Relaxed crystal structures

Sc22Ge20B (I4mm), no spin, relaxed in r2SCAN:
{"group": "I4mm", "cell": {"a": 10.199, "c": 15.706}, "sites": [["Sc", "2a", 0, 0, 0.343], ["Sc", "2a", 0, 0, 0.6611], ["Sc", "8c", 0.1804, 0.1804, 0.9919], ["Sc", "8d", 0.2386, 0, 0.1919], ["Sc", "8d", 0.2517, 0, 0.8078], ["Sc", "8d", 0.3277, 0, 0.3986], ["Sc", "8d", 0.3282, 0, 0.6049], ["Ge", "4b", 0, 0.5, 0.25], ["Ge", "2a", 0, 0, 0.073], ["Ge", "2a", 0, 0, 0.8788], ["Ge", "8c", 0.3754, 0.3754, 0.003], ["Ge", "8d", 0.3634, 0, 0.0029], ["Ge", "8c", 0.2113, 0.2113, 0.3248], ["Ge", "8c", 0.2077, 0.2077, 0.6809], ["B", "2a", 0, 0, 0.2013]]}

Sc22Ge20C (I4mm), no spin, relaxed in r2SCAN:
{"group": "I4mm", "cell": {"a": 10.19, "c": 15.637}, "sites": [["Sc", "2a", 0, 0, 0.34], ["Sc", "2a", 0, 0, 0.6604], ["Sc", "8c", 0.1806, 0.1806, 0.9937], ["Sc", "8d", 0.2334, 0, 0.1915], ["Sc", "8d", 0.2526, 0, 0.8079], ["Sc", "8d", 0.3269, 0, 0.3976], ["Sc", "8d", 0.3287, 0, 0.6041], ["Ge", "4b", 0, 0.5, 0.2488], ["Ge", "2a", 0, 0, 0.0774], ["Ge", "2a", 0, 0, 0.8793], ["Ge", "8c", 0.3755, 0.3755, 0.0023], ["Ge", "8d", 0.3636, 0, 0.0009], ["Ge", "8c", 0.2115, 0.2115, 0.3243], ["Ge", "8c", 0.2089, 0.2089, 0.6796], ["C", "2a", 0, 0, 0.204]]}

Sc11Ge10 (I4/mmm), relaxed in PBEsol:
{"group": "I4/mmm", "cell": {"a": 10.197, "c": 15.085}, "sites": [["Sc", "4e", 0, 0, 0.335], ["Sc", "8h", 0.176, 0.176, 0], ["Sc", "16n", 0, 0.2518, 0.1888], ["Sc", "16n", 0, 0.3293, 0.3979], ["Ge", "4d", 0, 0.5, 0.25], ["Ge", "4e", 0, 0, 0.1122], ["Ge", "8h", 0.3736, 0.3736, 0], ["Ge", "8i", 0.3572, 0, 0], ["Ge", "16m", 0.2064, 0.2064, 0.3224]]}
